Relaxed structures: amorphous Pb23Te77 oxide

A learned potential made each cell by melting and quenching, and DFT then relaxed it at 0 K.

A cell of the glass, with its volume free (O64Pb8Te28), relaxed in r2SCAN+rVV10:
100
Lattice="11.8464 0 0 0 11.8464 0 0 0 11.8464" pbc="T T T"
Pb 10.763 8.72 0.169
Te 4.972 11.569 0.152
O 2.475 3.639 0.331
Te 4.995 7.373 0.495
O 6.38 10.013 0.459
Te 6.863 2.861 0.83
O 0.507 10.76 1.14
O 3.381 10.313 1.43
Pb 10.659 0.58 1.548
O 8.303 1.829 1.475
O 10.371 5.426 1.535
O 1.602 8.354 1.548
O 3.911 6.253 1.687
O 9.48 10.199 1.731
O 1.423 1.602 1.834
O 7.116 4.462 1.826
Te 1.806 10.111 2.387
Te 2.05 6.721 2.606
O 6.117 2.201 2.857
Te 1.167 3.151 2.859
Te 9.679 4.969 3.225
Pb 5.308 4.69 3.315
Te 10.161 9.74 3.414
O 8.896 6.63 3.601
O 3.203 8.09 3.566
Pb 5.416 10.313 3.625
Te 7.731 1.674 3.698
O 11.542 2.277 3.8
O 0.618 7.516 3.751
O 10.516 11.551 3.802
O 3.38 11.486 3.873
O 7.338 11.742 3.867
O 2.491 2.902 4.116
O 5.896 6.919 4.078
O 11.273 5.285 4.272
O 2.69 5.778 4.312
O 8.675 9.441 4.527
O 7.359 4.816 4.881
Te 7.371 6.729 5.224
O 1.077 0.257 5.421
Te 3.537 7.384 5.356
Te 3.354 0.592 5.484
O 6.932 2.206 5.485
Te 11.801 6.874 5.45
Te 11.446 1.381 5.583
O 4.159 9.325 5.562
O 5.179 11.686 5.776
O 9.52 3.632 5.861
O 1.798 7.78 6.091
O 6.717 9.65 6.086
Pb 2.479 4.014 6.202
Te 8.375 10.546 6.295
O 0.514 2.725 6.536
Te 7.79 3.522 6.557
O 0.568 5.471 6.59
O 6.282 6.061 6.816
O 3.037 11.237 6.995
O 9.468 6.295 7.122
O 9.509 9.203 7.116
Te 4.973 10.155 7.117
O 3.984 2.463 7.346
Pb 0.939 10.207 7.349
O 8.682 1.993 7.64
O 4.834 8.157 7.698
Pb 10.858 4.172 7.8
O 11.019 11.836 7.991
O 11.681 7.752 8.085
O 7.535 11.223 8.072
O 7.458 8.092 8.194
Te 9.398 7.657 8.373
Te 5.982 6.898 8.556
Te 1.345 7.018 8.928
O 2.511 8.924 8.937
Te 7.636 1.077 8.992
Te 4.094 1.799 9.079
O 7.839 5.868 9.489
O 2.368 2.552 9.619
O 1.145 11.014 9.645
O 0.578 5.272 9.679
O 5.04 3.236 9.826
Te 11.162 11.798 9.852
O 9.052 0.683 10.095
O 10.404 10.132 10.291
O 6.033 8.187 10.392
Pb 3.613 4.835 10.495
O 0.901 7.767 10.601
O 4.132 10.531 10.585
O 6.161 0.435 10.735
O 10.058 5.592 10.692
Te 2.389 9.497 10.743
Te 7.356 9.512 10.753
O 7.999 3.692 11.23
O 3.514 7.729 11.223
Te 8.167 5.608 11.314
Te 1.831 1.987 11.535
O 11.588 3.286 11.528
O 5.555 5.761 11.521
O 8.5 8.236 11.492
O 3.597 1.223 11.583
Te 11.718 5.125 11.566

A cell of the glass, with its volume free (O64Pb8Te28), relaxed in r2SCAN+rVV10:
100
Lattice="11.9864 0 0 0 11.9864 0 0 0 11.9864" pbc="T T T"
O 9.9 8.26 0.219
O 11.592 1.54 0.308
O 2.471 2.274 0.348
O 1.229 5.288 0.317
Te 7.715 8.377 0.342
O 5.719 9.003 0.33
Te 10.871 6.672 0.368
O 6.703 4.504 0.641
Te 8.481 1.375 0.748
O 9.076 3.228 0.772
O 3.521 10.664 0.815
Te 5.395 10.758 0.969
O 8.078 10.096 1.144
Te 3.989 3.068 1.163
O 9.075 5.886 1.615
O 2.556 6.876 1.644
O 7.046 1.457 1.897
Te 11.134 2.717 1.919
O 11.707 6.895 2.073
Pb 2.091 0.038 2.15
O 4.036 1.418 2.19
Te 7.863 4.627 2.178
O 9.835 1.432 2.4
O 3.041 4.193 2.364
Te 1.409 5.575 2.425
O 6.57 6.075 2.728
O 0.518 1.918 3.101
O 6.7 8.844 3.172
O 9.538 8.796 3.19
Pb 11.712 9.203 3.175
O 5.451 3.239 3.309
Pb 3.618 8.576 3.277
Te 8.175 10.045 3.308
Te 5.621 1.425 3.675
O 10.813 3.705 3.769
O 3.655 11.115 3.909
O 2.028 6.659 4.025
Te 6.761 6.984 4.39
O 4.945 7.272 4.657
O 11.271 11.009 4.668
Pb 4.062 4.581 4.776
Te 0.049 2.739 4.879
O 1.453 3.907 5.009
O 4.128 1.502 5.068
O 6.984 2.085 5.105
O 11.773 7.957 5.143
O 2.338 8.985 5.211
O 6.454 5.211 5.323
O 8.154 9.666 5.282
O 1.655 0.35 5.533
Te 3.53 11.757 5.684
Te 1.48 7.432 5.831
Te 8.145 0.845 5.965
O 6.274 11.581 5.964
O 8.976 5.594 6.176
O 9.418 2.433 6.25
Te 0.141 11.177 6.292
Te 6.67 9.818 6.529
Te 9.932 7.489 6.657
Te 7.579 4.526 6.825
O 11.09 0.553 6.991
O 4.034 3.772 7.041
O 11.418 6.49 7.234
O 10.707 9.155 7.532
Te 2.677 2.634 7.601
O 3.503 0.981 7.733
O 1.39 8.671 7.672
O 7.821 1.109 7.777
O 11.564 3.377 7.781
O 7.957 10.112 7.808
O 6.786 5.76 8.042
Te 10.081 2.241 8.061
O 5.32 10.155 8.45
O 9.058 3.89 8.521
O 9.241 7.113 8.506
Te 4.042 8.73 8.572
Te 11.982 8.756 8.923
Pb 10.929 5.24 9.032
Te 7.304 7.452 9.088
O 0.184 10.566 9.334
O 3.015 3.24 9.472
Te 4.007 5 9.573
O 5.056 7.492 9.589
Pb 7.277 11.373 9.645
O 2.121 5.913 9.675
O 0.698 1.066 9.869
O 2.998 9.402 9.934
O 5.636 3.797 10.148
O 7.825 9.047 10.541
Pb 3.119 11.625 10.517
O 7.509 6.425 10.611
Te 7.36 3.985 10.844
Pb 0.962 3.147 10.91
Te 11.697 11.903 10.954
O 7.384 2.069 11.16
O 5.547 11.642 11.326
O 3.785 5.191 11.447
Te 2.275 6.773 11.526
O 0.411 7.59 11.485
O 1.113 11.175 11.912

A cell of the glass, with its volume free (O64Pb8Te28), relaxed in r2SCAN+rVV10:
100
Lattice="11.9077 0 0 0 11.9077 0 0 0 11.9077" pbc="T T T"
O 5.542 3.108 0.048
O 10.37 0.209 0.288
O 6.402 5.741 0.281
O 0.107 6.301 0.305
Te 4.404 10.679 0.263
O 9.413 6.275 0.364
O 5.221 9.027 0.545
O 2.524 7.831 0.555
Te 1.953 6.09 0.75
Te 7.005 4.079 0.835
Te 0.029 11.35 1.092
Te 7.414 11.681 1.063
Pb 7.005 7.698 1.28
O 9.681 2.616 1.561
Te 10.63 6.298 1.897
O 6.924 1.377 2.026
O 0.574 0.922 2.101
O 10.642 8.108 2.129
O 5.779 11.123 2.285
Pb 11.821 3.051 2.407
Te 3.669 3.235 2.438
O 3.912 1.141 2.497
O 1.358 6.16 2.623
O 8.721 5.912 2.755
O 10.736 10.826 2.781
O 3.836 5.33 2.903
Pb 3.781 9.16 3.055
O 1.484 10.455 3.114
Te 5.596 0.918 3.408
O 5.327 3.028 3.378
O 2.37 3.193 3.755
Te 11.664 9.699 3.985
O 5.619 8.142 4.104
Te 2.566 5.783 4.267
O 2.635 7.682 4.407
Te 1.976 0.018 4.496
Te 9.189 1.36 4.458
O 7.656 2.39 4.518
Te 8.304 9.601 4.536
O 7.768 11.414 4.477
O 10.522 2.805 4.657
O 6.841 5.739 4.715
Te 8.745 5.652 4.664
O 3.467 10.852 4.849
O 9.286 7.429 4.91
O 10.026 10 5.186
O 0.417 11.025 5.294
O 4.273 5.839 5.527
O 11.214 5.304 5.721
Te 5.641 7.163 5.69
O 4.336 1.715 5.85
Pb 6.083 3.527 5.907
Te 11.826 3.592 6.185
O 9.358 0.971 6.337
O 7.551 9.38 6.296
Te 2.447 8.661 6.538
O 1.911 0.69 6.638
O 4.332 8.498 6.631
Pb 10.918 7.26 6.944
Pb 5.661 11.618 6.87
O 8.277 3.754 6.99
O 8.708 6.481 7.248
O 1.945 7.002 7.168
Te 3.165 1.974 7.297
O 6.909 1.548 7.423
O 10.735 3.019 7.599
O 1.034 4.455 7.718
Te 8.724 2.062 7.791
O 6.342 5.42 8.212
Te 7.412 8.848 8.198
O 2.348 9.488 8.333
O 4.17 0.821 8.403
Pb 3.613 5.526 8.482
Te 8.141 5.275 8.592
O 9.236 9.267 8.657
O 6.815 10.508 8.707
Pb 0.704 11.681 8.808
O 10.251 0.186 8.879
O 11.012 6.119 8.979
Te 0.225 4.679 9.435
O 1.393 2.009 9.465
O 4.039 3.32 9.634
O 3.988 7.474 9.645
O 8.196 6.915 9.9
Te 9.546 10.804 10.032
O 1.761 5.584 10.071
Te 2.618 8.601 10.081
Te 5.187 2.019 10.264
O 11.177 10.007 10.375
O 3.733 10.138 10.427
Te 9.707 7.587 10.858
O 3.921 0.972 11.187
Te 1.787 2.036 11.299
O 1.221 0.214 11.42
O 8.275 3.716 11.359
O 8.03 1.089 11.644
O 8.569 8.846 11.645
O 6.096 11.455 11.574
Te 9.673 2.175 11.665
O 0.115 2.822 11.886

A cell of the glass, with its volume free (O64Pb8Te28), relaxed in r2SCAN+rVV10:
100
Lattice="11.8826 0 0 0 11.8826 0 0 0 11.8826" pbc="T T T"
O 10.583 0.313 0.163
O 4.283 9.226 0.187
O 3.843 0.444 0.762
O 2.974 3.526 0.777
Pb 8.013 7.003 0.846
O 0.741 1.967 1.395
O 5.102 6.824 1.35
O 8.336 9.336 1.403
O 0.76 4.916 1.501
O 9.935 5.785 1.458
Te 3.634 8.018 1.483
Pb 7.901 2.766 1.692
O 0.151 7.698 1.809
O 10.166 2.535 2.123
O 8.836 0.214 2.179
Te 10.851 0.824 2.178
Te 1.702 3.381 2.193
O 6.971 5.036 2.254
O 2.066 10.595 2.284
Te 4.003 0.1 2.559
O 5.649 1.387 2.71
Te 11.248 6.228 2.703
Te 7.893 10.53 2.723
Te 5.168 5.134 2.806
O 4.334 8.855 3.044
O 2.949 1.461 3.341
O 3.309 6.356 3.542
O 9.86 7.374 3.558
Te 1.128 10.11 3.832
O 9.361 10.075 3.896
O 7.808 2.406 3.994
O 5.693 6.438 4.212
O 1.843 8.37 4.215
O 10.972 1.099 4.325
O 5.46 3.834 4.334
O 0.225 3.614 4.436
Te 6.097 1.978 4.518
Te 3.674 7.808 4.697
O 7.68 7.983 4.767
O 6.791 11.542 4.939
Te 7.511 6.026 4.958
Te 10.514 2.803 5.104
Te 9.502 8.57 5.133
O 2.169 10.995 5.065
Te 1.507 5.274 5.374
Pb 2.017 1.428 5.54
O 2.535 3.958 6.186
O 9.205 6.431 6.16
O 2.684 6.71 6.154
O 8.613 9.967 6.544
O 11.318 2.314 6.729
O 6.783 6.071 6.726
Te 7.068 11.115 6.736
O 3.959 0.873 6.807
O 8.774 1.092 6.763
O 0.24 5.379 6.816
O 11.862 9.341 6.846
O 8.503 3.861 6.891
O 5.772 9.673 6.864
Pb 10.75 11.82 6.96
O 6.4 1.956 7.333
Te 3.935 9.718 7.714
Pb 4.28 5.721 7.862
Te 8.514 6.029 7.925
Te 4.437 2.253 7.951
Te 8.142 2.402 8.024
O 10.12 7.454 8.301
Te 0.615 8.384 8.267
Te 0.761 4.206 8.38
O 4.304 7.972 8.372
O 7.668 7.723 8.632
O 2.032 9.613 8.734
O 2.571 2.243 8.847
O 1.975 5.554 8.906
O 6.511 4.135 9.056
O 10.451 0.287 9.223
O 10.993 4.844 9.209
Te 9.251 8.861 9.25
O 4.541 10.37 9.372
O 7.529 0.247 9.512
O 4.749 1.173 9.542
O 11.39 9.217 9.676
O 5.117 6.131 10.2
Pb 5.786 8.333 10.199
O 4.082 3.789 10.36
Te 11.264 1.239 10.564
O 1.249 3.676 10.628
Te 6.186 0.529 10.704
O 10.029 2.682 10.664
Te 2.733 2.473 10.84
Te 5.913 4.45 10.764
O 8.751 5.158 10.905
O 9.245 8.107 10.945
Pb 2.691 10.612 11.008
Te 10.501 4.647 11.128
O 11.7 6.68 11.085
O 6.501 2.284 11.302
Pb 2.102 5.855 11.285
O 1.568 8.612 11.487
Te 11.606 8.437 11.785
